Relaxed structures from a DFT study of interstitial H near the interface of amorphous HfO2 on amorphous SiO2

They can include metastable forms and reference structures, such as a clean host or a free molecule. Learned potentials proposed many of the starting structures, and made any amorphous part.

A periodic cell (HHf80O300Si70, charge +1), relaxed in HSE06:
451
Lattice="11 11 0 -11 11 0 0 0 24.3671" pbc="T T T"
O -3.982 14.683 0.049
Hf -2.968 7.351 0.124
O 7.036 14.683 0.07
Hf -7.643 10.781 0.224
Hf 3.263 10.762 0.241
Si -3.009 13.385 0.172
Si 7.983 13.363 0.177
Hf -2.981 18.364 0.15
O 0.759 8.678 0.453
O 1.202 3.279 0.56
O 1.171 14.285 0.568
O 0.853 19.779 0.635
Hf -6.662 7.599 0.905
Hf 4.311 7.612 0.886
O -3.95 12.27 0.943
O 7.013 12.254 0.924
O -1.702 2.798 1.066
Hf -0.41 4.622 1.135
O -1.698 13.825 1.065
Hf -0.417 15.652 1.147
O -4.746 8.029 1.196
O 6.217 8.015 1.218
Hf -0.221 10.285 1.245
O -9.299 11.291 1.304
O 1.552 11.259 1.276
O -1.962 8.72 1.379
O -2.004 19.702 1.424
Hf -0.138 21.472 1.437
O -2.283 5.831 1.466
Hf -3.721 10.104 1.466
Hf 7.257 10.088 1.493
O -2.292 16.832 1.501
O -7.471 9.322 1.856
O 3.387 9.276 1.871
O -6.966 11.929 1.864
O 3.936 11.883 1.88
O -1.93 11.149 1.96
O 9.001 11.142 1.988
Hf -8.717 13.14 2.05
Hf 2.193 13.111 2.079
O 0.644 5.865 2.288
O 0.645 16.9 2.29
O 3.446 6.708 2.471
O -6.83 14.405 2.537
O 4.177 14.375 2.502
O 3.427 17.724 2.474
Hf 5.634 12.949 2.691
Hf -5.326 12.979 2.714
O 0.134 1.344 2.9
O 0.209 9.093 2.933
O -5.135 10.828 2.934
O 5.802 10.796 2.923
O 0.212 12.575 2.991
O -3.6 14.034 2.987
O 7.357 14.009 2.955
O 0.182 20.157 3.023
Hf -1.779 1.884 3.098
Hf -1.737 12.899 3.084
O -1.202 4.126 3.208
Hf -3.121 4.962 3.172
Hf 1.64 7.621 3.225
O -1.162 15.145 3.229
Hf -3.079 15.984 3.234
Hf 1.614 18.652 3.215
O -3.443 9.156 3.277
O 7.521 9.16 3.327
O 1.479 3.445 3.39
Hf -1.658 8.286 3.403
O 1.64 14.559 3.42
Hf -1.68 19.314 3.425
Hf -7.257 10.486 3.488
Hf 3.689 10.46 3.501
O -5.047 5.497 3.602
O -5 16.524 3.648
Hf 4.033 5.117 3.685
Hf 3.962 16.065 3.655
O -8.442 12.042 3.9
O 2.536 12.022 3.935
Hf 0.378 4.981 4.311
O -2.675 6.669 4.285
O -2.793 11.603 4.345
Hf 0.404 16.017 4.327
O -0.085 7.104 4.406
O -8.237 8.794 4.434
O 8.161 11.608 4.368
O -2.656 17.694 4.35
O -0.088 18.122 4.407
O 2.738 8.761 4.473
O 2.192 5.974 4.584
O -5.643 12.723 4.641
O 5.354 12.695 4.633
O 2.192 17.024 4.609
Hf -4.307 10.111 4.831
Hf 6.643 10.137 4.854
Hf 1.116 1.973 4.966
Hf 1.117 13.012 4.994
O -1.009 2.33 5.152
O -6.298 10.188 5.202
O 4.653 10.189 5.218
O -1.011 13.349 5.199
O 3.89 3.911 5.331
O -1.724 9.082 5.3
O 3.894 14.909 5.336
O -1.714 20.109 5.333
O -3.366 4.43 5.401
O -4.848 8.193 5.426
O 6.14 8.205 5.469
O -3.345 15.451 5.459
Hf -4.452 6.243 5.622
O 4.487 6.311 5.572
O 4.489 17.311 5.567
O -10.718 11.178 5.69
O 0.284 11.196 5.695
Hf -4.442 17.259 5.693
O 1.275 3.875 5.805
O 1.276 14.902 5.826
O -0.828 5.296 6.003
O -0.811 16.316 6.029
Hf -6.876 8.379 6.102
Hf 4.116 8.387 6.139
Hf 9.194 11.347 6.077
Hf -1.796 11.389 6.075
Hf -1.17 7.3 6.209
Hf -1.166 18.315 6.223
Hf -6.549 13.232 6.347
Hf 4.456 13.213 6.343
Hf -1.937 3.628 6.541
Hf 2.745 5.169 6.574
O -8.569 12.658 6.601
O 2.434 12.662 6.627
Hf -1.902 14.647 6.589
Hf 2.765 16.174 6.589
O -3.698 10.684 6.681
O 7.296 10.668 6.698
O -2.963 6.776 7.034
O 0.443 8.067 7.128
O -2.94 17.795 7.078
O 0.468 19.053 7.137
Hf 0.813 10.109 7.243
O 8.381 12.844 7.155
O -2.633 12.864 7.158
Hf 0.824 21.093 7.23
O -8.223 9.721 7.322
O 2.755 9.71 7.37
O 3.155 7.025 7.451
O -6.119 11.581 7.531
O 4.883 11.574 7.544
O 3.172 18.034 7.462
O -5.09 13.891 7.639
O 5.919 13.892 7.604
O 9.815 10.337 7.773
O -1.203 10.361 7.766
O 3.42 3.701 7.938
O -5.922 8.757 7.878
O 5.069 8.761 7.902
O 0.009 3.062 8.007
O 1.242 5.537 8.012
O 0.024 14.072 8.036
O 3.431 14.706 7.95
O 1.267 16.524 8.035
O -5.189 5.775 8.119
O -5.162 16.782 8.098
Hf -4.227 11.979 8.215
Hf 6.769 11.986 8.232
O -2.183 4.288 8.442
Hf 1.806 2.274 8.463
Hf 1.847 13.267 8.506
O -2.188 15.253 8.522
O -10.09 11.472 8.689
O 0.89 11.486 8.71
Hf 1.668 7.446 8.774
Hf 1.675 18.422 8.791
Hf -3.217 6.038 8.931
Hf -6.971 10.32 8.898
Hf 4.022 10.349 8.954
Hf -3.197 17.052 8.966
Hf -0.183 4.661 9.215
Hf -5.891 15.044 9.248
O -1.22 6.522 9.258
Hf -6.102 7.368 9.32
Hf 4.905 7.384 9.339
Hf 5.118 15.014 9.251
Hf -0.153 15.651 9.259
O -1.192 17.513 9.255
O -7.684 12.284 9.511
O 3.332 12.286 9.522
O 0.412 8.974 9.578
O -4.899 10.445 9.563
O 6.092 10.459 9.593
O -2.585 12.149 9.645
O 0.434 19.948 9.602
O -7.806 8.508 9.656
O 3.183 8.488 9.671
Hf -0.899 10.832 9.739
Hf 10.106 10.812 9.742
O 8.435 12.12 9.651
O -4.069 7.619 9.793
O 6.936 7.615 9.807
O 3.826 5.784 9.935
O 3.799 16.801 9.954
O -5.063 13.206 10.121
O 5.971 13.213 10.062
O -4.1 4.623 10.183
O -4.122 15.626 10.194
O 1.393 3.571 10.258
O 1.404 14.56 10.305
O 1.077 6.305 10.482
O 1.08 17.277 10.494
Hf -2.993 13.941 10.556
Hf 7.971 13.9 10.593
O -1.946 9.309 10.67
O 9.076 9.282 10.665
O -1.164 3.717 10.868
Hf -0.59 7.704 10.889
O -1.145 14.713 10.92
Hf -0.582 18.678 10.903
Hf -3.958 9.35 10.964
Hf 7.061 9.366 10.989
O -7.028 14.644 11.026
O 3.999 14.65 11.032
O -0.151 0.938 11.135
O -0.219 11.94 11.173
O -5.872 8.341 11.299
O 5.126 8.344 11.287
O -7.053 10.605 11.288
O 3.894 10.588 11.277
Hf -6.825 12.67 11.274
Hf 4.198 12.673 11.405
Hf 2.591 5.103 11.452
Hf 2.611 16.09 11.465
O -2.045 17.622 11.85
Hf 0.281 2.663 11.855
O -2.023 6.676 11.898
Hf 0.305 13.637 11.919
O -3.779 10.941 12.139
Si -6.81 9.309 12.219
Si 4.187 9.308 12.213
O 7.345 10.884 12.177
O -8.594 12.88 12.337
O 2.376 12.892 12.372
O -3.16 13.467 12.444
O 7.857 13.427 12.452
O 0.359 7.938 12.571
O 0.362 18.804 12.601
O 1.052 4.392 12.928
O 5.44 12.558 12.912
O 3.499 5.895 13.029
O -3.734 8.239 12.978
O 7.266 8.189 12.952
O -8.092 8.72 12.995
O 2.943 8.696 13.04
O 1.005 15.363 13.028
O 3.496 16.942 13.018
Si -3.905 12.203 13.084
Si 7.002 12.18 13.061
O -5.558 12.628 13.092
Si -2.594 7.089 13.322
Si -2.622 18.01 13.281
O -5.795 9.749 13.443
O 5.227 9.729 13.417
O 0.341 2.022 13.762
Si -9.191 12.395 13.796
O 0.338 12.943 13.81
O -9.281 10.815 13.852
Si 1.85 12.419 13.869
O 1.923 10.843 13.983
H -5.959 12.821 13.952
Si 0.067 7.633 14.117
Si 6.189 8.656 14.132
O -3.309 16.796 14.086
O -1.34 4.191 14.213
O -3.272 5.895 14.16
Si -4.814 8.693 14.162
Si 0.037 18.552 14.15
O -1.534 7.83 14.302
Si -8.799 9.373 14.318
O -1.569 18.731 14.281
Si 0.254 4.583 14.381
Si 4.344 6.041 14.389
O 5.394 7.292 14.396
Si 2.303 9.357 14.39
O -1.356 15.156 14.431
Si 4.334 17.077 14.384
O -5.625 7.344 14.456
Si 0.249 15.543 14.503
O 0.436 6.161 14.619
O -3.493 11.918 14.603
O 7.447 11.908 14.588
O -5.949 15.589 14.638
O 5.091 15.655 14.589
O 0.417 17.122 14.751
O -8.139 12.936 14.886
O 2.829 13.086 14.94
O 0.934 19.618 14.949
O 0.985 8.642 14.961
Si -2.567 4.784 15.113
Si -2.636 15.813 15.194
O -3.885 9.403 15.284
O 7.083 9.361 15.275
O -7.707 9.483 15.487
O 3.38 9.355 15.589
O -3.747 3.839 15.715
O 0.726 3.901 15.765
O 3.551 6.326 15.79
Si -3.199 10.827 15.754
Si 7.65 10.835 15.752
O -3.797 14.825 15.79
O 3.474 17.309 15.755
O 0.753 14.864 15.88
Si 5.642 14.943 15.94
Si -5.412 14.894 16.009
O -1.629 10.899 16.161
O -6.061 13.406 16.217
O 5.02 13.478 16.227
O 9.182 10.901 16.296
O -1.822 5.439 16.383
Si -7.62 12.958 16.421
Si 3.494 12.995 16.405
O -2.07 16.679 16.432
O 0.282 1.469 16.817
O 0.454 12.39 16.874
Si -7.593 9.969 17.012
O 6.751 11.227 17.027
O 3.311 11.53 17.021
Si 0.872 2.98 17.076
Si 3.402 9.94 17.09
O -3.921 11.242 17.123
O -7.913 11.54 17.105
Si 4.317 6.216 17.224
Si 1.001 13.917 17.16
O 5.089 15.833 17.195
Si 4.166 17.174 17.221
O 2.481 2.963 17.304
O -5.991 15.735 17.272
O 5.609 7.176 17.387
O -6.066 9.888 17.399
Si -0.871 11.619 17.42
O 2.605 13.931 17.383
Si 10.004 11.684 17.46
O -5.792 7.361 17.564
O 4.799 9.622 17.774
Si -2.098 5.726 17.939
O -8.48 9.04 17.971
O 2.34 9.165 18.025
Si -1.999 16.751 18.036
O -3.46 6.513 18.072
Si -4.759 10.343 18.149
Si 6.175 10.297 18.192
O -1.728 12.764 18.205
O 9.135 12.837 18.221
O 0.141 3.502 18.431
O 3.266 6.632 18.369
O 3.033 17.399 18.357
O -0.891 6.605 18.509
O 7.111 9.021 18.527
O 0.287 14.391 18.538
O -0.657 17.511 18.502
Si -4.581 7.472 18.624
O -4.011 8.984 18.602
O -0.574 10.507 18.558
O 10.422 10.647 18.632
O -2.159 15.276 18.642
Si 6.546 7.509 18.664
O -3.208 17.546 18.674
O -2.303 4.36 18.761
Si -1.325 3.126 19.049
Si -1.219 14.055 19.05
Si 2.663 18.837 19.05
Si 2.601 7.946 19.073
O -5.047 11.235 19.445
O 5.973 11.201 19.493
O 1.21 7.505 19.673
O 1.276 18.671 19.795
Si -0.338 7.219 19.881
Si -0.258 18.247 19.883
O -5.012 7.031 20.125
O 5.801 7.233 20.065
Si -1.083 10.202 20.069
Si 9.915 10.213 20.115
O -7.243 8.317 20.157
O -1.092 19.605 20.18
O 3.535 8.459 20.307
O -1.081 8.606 20.27
O -2.571 10.765 20.335
O 8.428 10.754 20.426
Si -3.982 11.486 20.622
O -1.345 2.874 20.661
Si 7.015 11.481 20.676
O -1.338 13.856 20.664
O -3.801 13.069 20.768
O 7.196 13.068 20.783
O -0.545 6.147 21.083
Si -6.217 7.499 21.107
Si 4.652 7.611 21.123
O -0.085 10.943 21.11
O -0.48 17.207 21.111
O -0.101 21.876 21.223
Si -2.661 2.839 21.617
Si -2.661 13.841 21.606
O 3.906 6.297 21.696
O 3.95 17.254 21.708
O -3.218 4.304 21.989
O -4.641 10.914 21.964
O 6.329 10.95 22.024
O -3.218 15.308 21.971
O -5.568 8.457 22.262
O 5.372 8.494 22.293
O 1.028 7.507 22.539
O 1.008 1.876 22.592
Si -0.339 6.574 22.636
Si 0.423 11.345 22.58
O 0.982 12.881 22.588
O -5.814 15.241 22.645
Si -10.56 11.342 22.662
O 5.188 15.2 22.684
Si -0.349 17.624 22.672
O 1.008 18.563 22.677
O 2.586 4.127 22.77
O 2.584 15.112 22.793
Si 3.865 5.157 22.859
O 1.717 10.29 22.91
Si 3.873 16.128 22.886
Si -4.841 9.715 22.987
Si 6.103 9.739 23.029
O -9.251 10.307 22.987
O 8.528 13.042 23.034
O -2.472 13.054 23.029
Si -4.321 4.611 23.142
O -1.58 7.438 23.132
Si -4.323 15.627 23.124
O -1.608 18.474 23.142
Si 1.972 2.82 23.508
Si 1.586 8.676 23.464
Si 1.943 13.812 23.522
O -4.226 6.142 23.553
O -4.218 17.149 23.556
Si 1.601 19.715 23.598
O -0.209 5.346 23.691
O -0.239 16.378 23.709
O 3.162 8.627 23.834
O -3.477 9.343 23.775
O 7.47 9.35 23.809
O -0.583 11.01 23.765
O -7.798 8.63 23.864
O 10.484 11.066 23.902
O -7.895 12.834 24.124
O 3.05 12.801 24.139
O -5.701 10.302 24.244
O 3.922 5.932 24.268
O 5.217 10.284 24.286
O 3.93 16.919 24.283

A periodic cell (HHf80O300Si70, net moment 1 μB), relaxed in HSE06:
451
Lattice="11 11 0 -11 11 0 0 0 24.3671" pbc="T T T"
Hf -2.962 7.347 0.136
O -3.978 14.684 0.057
O 7.022 14.688 0.073
Hf -7.655 10.777 0.222
Si -3 13.39 0.176
Si 7.97 13.37 0.194
Hf -2.972 18.363 0.165
Hf 3.275 10.768 0.25
O 0.751 8.697 0.454
O 1.202 3.273 0.556
O 1.182 14.284 0.569
O 0.831 19.789 0.613
Hf -6.663 7.607 0.906
Hf 4.315 7.616 0.891
O -3.951 12.272 0.93
O 7.002 12.265 0.948
O -1.713 2.804 1.076
Hf -0.407 4.622 1.147
O -1.692 13.826 1.07
O -4.746 8.021 1.196
O 6.223 8.015 1.218
Hf -0.412 15.655 1.159
Hf -0.214 10.308 1.257
O -9.308 11.298 1.292
O 1.568 11.264 1.264
O -1.951 8.726 1.371
O -1.995 19.709 1.425
Hf -0.145 21.473 1.436
O -2.281 5.846 1.501
Hf -3.716 10.097 1.463
Hf 7.255 10.087 1.505
O -2.284 16.84 1.515
O -7.491 9.319 1.864
O 3.391 9.276 1.892
O -6.967 11.921 1.856
O 3.947 11.885 1.891
O 8.995 11.145 1.988
O -1.939 11.154 1.952
Hf -8.715 13.138 2.05
Hf 2.197 13.107 2.083
O 0.657 5.859 2.284
O 0.657 16.9 2.293
O 3.456 6.709 2.473
O -6.823 14.405 2.507
O 4.189 14.385 2.522
O 3.446 17.724 2.48
Hf -5.317 12.977 2.673
Hf 5.637 12.952 2.711
O 0.13 1.338 2.902
O 0.221 9.099 2.932
O -5.124 10.809 2.915
O 5.807 10.786 2.945
O 0.213 12.544 2.968
O -3.596 14.032 2.987
O 7.358 14.017 2.985
O 0.194 20.155 3.015
Hf -1.782 1.882 3.11
Hf -1.732 12.901 3.087
O -1.19 4.12 3.216
Hf -3.105 4.97 3.226
Hf 1.659 7.628 3.238
O -1.154 15.142 3.231
Hf 1.636 18.662 3.232
O -3.436 9.131 3.266
O 7.519 9.133 3.323
Hf -3.074 15.989 3.265
O 1.484 3.438 3.384
Hf -1.642 8.275 3.391
O 1.621 14.536 3.421
Hf -1.67 19.304 3.424
Hf -7.237 10.49 3.492
Hf 3.708 10.453 3.524
O -5.025 5.504 3.648
Hf 4.044 5.107 3.679
Hf 3.992 16.08 3.677
O -4.995 16.517 3.675
O -8.439 12.035 3.897
O 2.538 12.008 3.935
Hf 0.394 4.978 4.313
O -2.64 6.672 4.328
O -2.787 11.595 4.336
Hf 0.415 16.02 4.329
O -0.067 7.103 4.393
O -8.222 8.803 4.446
O 8.159 11.596 4.369
O -2.625 17.69 4.359
O -0.062 18.133 4.411
O 2.748 8.752 4.501
O 2.203 5.966 4.583
O -5.662 12.69 4.585
O 5.334 12.679 4.645
O 2.208 17.018 4.608
Hf -4.288 10.087 4.823
Hf 6.662 10.099 4.868
Hf 1.114 1.96 4.97
Hf 1.126 13.009 4.992
O -1.004 2.321 5.158
O -6.277 10.188 5.206
O 4.672 10.156 5.242
O -0.993 13.336 5.18
O -1.715 9.09 5.278
O -7.105 14.887 5.299
O 3.903 14.903 5.344
O -1.729 20.112 5.319
O -3.337 4.436 5.441
O -4.835 8.178 5.441
O 6.152 8.174 5.511
O -3.316 15.452 5.461
O 4.47 6.304 5.581
O 4.489 17.31 5.585
Hf -4.453 6.229 5.7
O -10.719 11.168 5.688
O 0.299 11.183 5.681
O 1.283 3.86 5.801
O 1.288 14.899 5.823
Hf -4.445 17.226 5.768
O -0.807 5.299 6.003
O -0.793 16.325 6.025
Hf -6.861 8.393 6.136
Hf 9.198 11.34 6.081
Hf -1.78 11.369 6.061
Hf -1.169 7.299 6.192
Hf 4.14 8.362 6.185
Hf -1.145 18.329 6.223
Hf -6.56 13.173 6.296
Hf 4.449 13.203 6.356
Hf -1.894 3.624 6.575
Hf 2.768 5.149 6.568
O -8.581 12.621 6.6
O 2.432 12.646 6.628
Hf -1.866 14.638 6.586
Hf 2.776 16.176 6.597
O -3.676 10.67 6.664
O 7.294 10.666 6.705
O -2.934 6.796 7.06
O 0.459 8.064 7.097
O 8.383 12.845 7.15
O -2.907 17.82 7.083
O 0.479 19.089 7.136
Hf 0.823 10.109 7.236
O -2.59 12.85 7.152
Hf 0.848 21.136 7.259
O 2.752 9.631 7.424
O -8.213 9.716 7.369
O -6.102 11.573 7.536
O -5.051 13.858 7.495
O 3.188 18.035 7.471
O 3.251 6.95 7.563
O 4.866 11.555 7.565
O 5.916 13.882 7.601
O -1.182 10.335 7.753
O 9.813 10.325 7.763
O 3.453 3.676 7.873
O -5.898 8.751 7.89
O 0.041 3.084 8.031
O 1.259 5.544 7.998
O 5.075 8.73 7.96
O 0.041 14.08 8.019
O 3.434 14.699 7.952
O 1.272 16.55 8.02
O -5.114 16.791 7.999
O -5.148 5.772 8.08
Hf -4.203 11.97 8.197
Hf 6.764 11.988 8.234
Hf 1.868 2.284 8.49
O -2.161 4.281 8.471
Hf 1.855 13.259 8.513
O -2.158 15.28 8.484
Hf 1.657 7.455 8.749
O -10.138 11.518 8.713
O 0.889 11.488 8.694
Hf 1.689 18.457 8.78
Hf -3.191 6.043 8.951
Hf 4.049 10.307 8.987
Hf -6.934 10.353 8.968
Hf -3.181 17.059 8.965
Hf -5.797 14.935 9.124
Hf -0.137 4.664 9.244
Hf -0.14 15.664 9.238
O -1.189 6.518 9.268
Hf -6.083 7.38 9.333
Hf 5.131 15.014 9.256
O -1.181 17.523 9.261
Hf 4.863 7.279 9.361
O -7.699 12.25 9.485
O 3.328 12.271 9.529
O 0.429 8.974 9.577
O -4.845 10.449 9.551
O 6.107 10.456 9.595
O -2.544 12.133 9.629
O 8.419 12.126 9.628
O 0.44 19.973 9.609
O 3.181 8.405 9.725
O -7.793 8.503 9.671
Hf -0.89 10.829 9.736
Hf 10.085 10.815 9.738
O -4.057 7.599 9.816
O 6.889 7.578 9.819
O 3.842 16.786 9.947
O -5.005 13.224 10.01
O 3.958 5.567 10.091
O 5.971 13.218 10.059
O -4.093 4.622 10.182
O -4.096 15.618 10.155
O 1.48 3.58 10.304
O 1.415 14.567 10.289
O 1.101 6.32 10.471
O 1.102 17.293 10.477
O 9.056 9.262 10.638
Hf -2.985 13.918 10.561
Hf 8.005 13.908 10.574
O -1.916 9.287 10.651
O -1.126 3.716 10.869
Hf -0.575 7.699 10.897
O -1.132 14.726 10.889
Hf -0.57 18.689 10.896
Hf 7.048 9.341 10.983
Hf -3.929 9.367 10.98
O 3.995 14.649 11.037
O -0.286 0.929 11.184
O -7.011 10.656 11.23
O -0.171 11.934 11.16
O 5.111 8.327 11.312
O -5.865 8.378 11.284
O 3.915 10.584 11.256
Hf -6.848 12.794 11.346
Hf 4.192 12.679 11.404
Hf 2.615 16.105 11.454
Hf 2.573 5.196 11.598
Hf 0.31 2.623 11.862
O -2.018 6.664 11.892
Hf 0.299 13.651 11.889
O -2.046 17.651 11.851
O -7.046 14.745 12.136
Si 4.185 9.318 12.22
Si -6.796 9.379 12.188
O -3.63 10.882 12.165
O 7.338 10.869 12.168
O -8.728 12.714 12.286
O 2.372 12.872 12.389
O -3.131 13.432 12.416
O 7.855 13.425 12.425
O 0.384 7.859 12.589
O 0.376 18.803 12.593
O -5.553 12.572 12.827
O 5.442 12.554 12.904
O 1.029 4.386 12.963
O -3.738 8.216 12.976
O 7.259 8.208 12.969
O -8.103 8.826 12.958
O 2.903 8.797 13.037
Si -4.004 12.191 13.017
Si 7.006 12.179 13.037
H -6.656 14.841 13.024
O 1.009 15.385 12.99
O 3.487 16.965 13.011
O 3.368 6.132 13.149
Si -2.6 7.07 13.316
Si -2.615 18.04 13.284
O 5.22 9.747 13.425
O -5.777 9.765 13.418
O 0.3 2.03 13.78
Si -9.227 12.399 13.824
O 0.317 13.039 13.81
Si 1.799 12.431 13.876
O 1.718 10.854 14.002
Si 0.061 7.585 14.136
Si -4.82 8.698 14.146
Si 6.196 8.696 14.148
O -9.283 10.842 14.085
O -3.318 16.834 14.083
Si 0.053 18.545 14.141
O -3.284 5.876 14.151
O -1.369 4.161 14.252
O -1.538 7.808 14.296
O -1.553 18.757 14.277
Si 0.225 4.541 14.42
O -5.631 7.346 14.442
Si -8.762 9.367 14.351
Si 2.231 9.404 14.39
O -1.381 15.166 14.399
Si 4.326 17.087 14.378
Si 4.282 6.166 14.468
O 5.395 7.35 14.474
Si 0.231 15.525 14.464
O -3.584 11.938 14.563
O 7.456 11.93 14.571
O -6.054 15.666 14.622
O 5.066 15.654 14.591
O 0.404 6.12 14.671
O 0.394 17.103 14.73
O -8.21 13.103 14.844
O 0.978 19.572 14.95
O 0.978 8.596 14.98
O 2.809 13.02 14.964
Si -2.595 4.78 15.13
Si -2.656 15.823 15.168
O -3.914 9.409 15.283
O 7.093 9.398 15.286
O -7.639 9.362 15.504
O 3.325 9.468 15.571
O -3.778 3.84 15.733
Si -3.279 10.874 15.716
Si 7.662 10.873 15.748
O -3.848 14.855 15.722
O 3.468 17.318 15.75
O 0.689 3.886 15.819
O 3.527 6.419 15.884
O 0.728 14.866 15.856
Si 5.611 14.948 15.948
Si -5.456 14.912 15.961
O -1.71 10.942 16.162
O -6.087 13.442 16.213
O 4.982 13.487 16.244
O 9.193 10.921 16.29
Si -7.637 12.986 16.349
O -1.862 5.455 16.397
Si 3.46 12.998 16.436
O -2.09 16.657 16.431
O 0.29 1.452 16.857
O -7.938 11.525 16.933
O 0.401 12.406 16.867
Si -7.615 9.96 16.996
O 6.777 11.273 17.033
Si 0.881 2.959 17.118
Si 3.395 9.969 17.098
O -4.021 11.276 17.085
O 3.282 11.561 17.123
Si 0.958 13.931 17.143
O -5.985 15.759 17.247
O 5.068 15.844 17.203
Si 4.173 17.204 17.209
O 2.487 2.935 17.328
Si 4.324 6.231 17.289
Si -0.929 11.636 17.412
O 2.559 13.956 17.378
O 5.607 7.196 17.451
O -5.751 7.37 17.519
Si 10.001 11.68 17.476
O -6.144 9.891 17.55
O 4.827 9.646 17.701
Si -2.087 5.731 17.961
O -8.551 9.08 17.966
O 2.378 9.143 18.038
Si -2.01 16.751 18.033
O -3.431 6.535 18.147
Si 6.181 10.326 18.174
Si -4.782 10.374 18.162
O -1.773 12.776 18.22
O 9.134 12.834 18.24
O 3.049 17.455 18.349
O 0.158 3.477 18.48
O -0.853 6.592 18.512
O 3.288 6.607 18.461
O 7.116 9.056 18.533
O -0.608 10.523 18.548
O 0.242 14.415 18.516
O -0.656 17.492 18.499
Si -4.574 7.51 18.614
O -3.998 9.02 18.578
O 10.39 10.625 18.641
Si 6.567 7.542 18.7
O -2.204 15.287 18.659
O -3.184 17.587 18.682
O -2.284 4.36 18.777
Si 2.634 18.879 19.043
Si -1.319 3.118 19.073
Si 2.622 7.947 19.113
Si -1.253 14.069 19.051
O 5.954 11.21 19.487
O -5.026 11.264 19.467
O 1.219 7.537 19.707
O 1.257 18.67 19.794
Si -0.329 7.226 19.888
Si -0.274 18.235 19.882
O -5.048 7.082 20.106
O 5.845 7.27 20.114
Si -1.084 10.21 20.068
Si 9.89 10.198 20.126
O -7.285 8.359 20.164
O -1.116 19.588 20.187
O 3.561 8.477 20.336
O -1.085 8.611 20.258
O 8.405 10.742 20.445
O -2.563 10.775 20.372
Si -3.972 11.501 20.648
O -1.357 2.858 20.683
Si 6.992 11.474 20.681
O -1.336 13.875 20.668
O -3.796 13.086 20.792
O 7.178 13.059 20.799
O -0.538 6.158 21.092
Si -6.249 7.532 21.096
O -0.071 10.942 21.104
O -0.488 17.196 21.112
Si 4.669 7.616 21.153
O -0.121 21.869 21.225
Si -2.676 2.828 21.632
Si -2.652 13.859 21.619
O 3.917 6.293 21.696
O 3.936 17.272 21.697
O -3.223 4.298 21.994
O -4.64 10.93 21.987
O 6.295 10.934 22.022
O -3.212 15.324 21.987
O -5.589 8.476 22.257
O 5.369 8.479 22.348
O 1.005 1.876 22.583
Si -0.336 6.578 22.647
O 1.036 7.505 22.557
Si 0.433 11.348 22.578
O 0.996 12.883 22.585
Si -10.569 11.344 22.659
O -5.81 15.242 22.657
O 5.185 15.219 22.673
Si -0.352 17.618 22.673
O 1.005 18.557 22.669
O 2.588 4.126 22.77
O 2.585 15.119 22.79
Si 3.866 5.157 22.864
O 1.726 10.293 22.904
Si 3.868 16.145 22.875
Si -4.848 9.717 22.993
O -9.259 10.307 22.973
O -2.454 13.067 23.037
Si -4.326 4.617 23.144
O -1.578 7.443 23.139
Si 6.109 9.737 23.052
O 8.507 13.034 23.051
Si -4.32 15.633 23.138
O -1.612 18.467 23.142
Si 1.971 2.815 23.504
Si 1.586 8.687 23.473
Si 1.954 13.815 23.523
O -4.218 6.147 23.551
O -4.221 17.153 23.574
Si 1.59 19.717 23.586
O -0.216 5.348 23.7
O -0.239 16.376 23.714
O -3.483 9.334 23.774
O 7.484 9.36 23.817
O -0.571 11.021 23.766
O -7.811 8.635 23.865
O 3.161 8.639 23.851
O 10.478 11.078 23.902
O -7.893 12.827 24.109
O 3.067 12.804 24.134
O 3.917 5.939 24.268
O -5.708 10.291 24.256
O 5.234 10.285 24.316
O 3.928 16.934 24.274
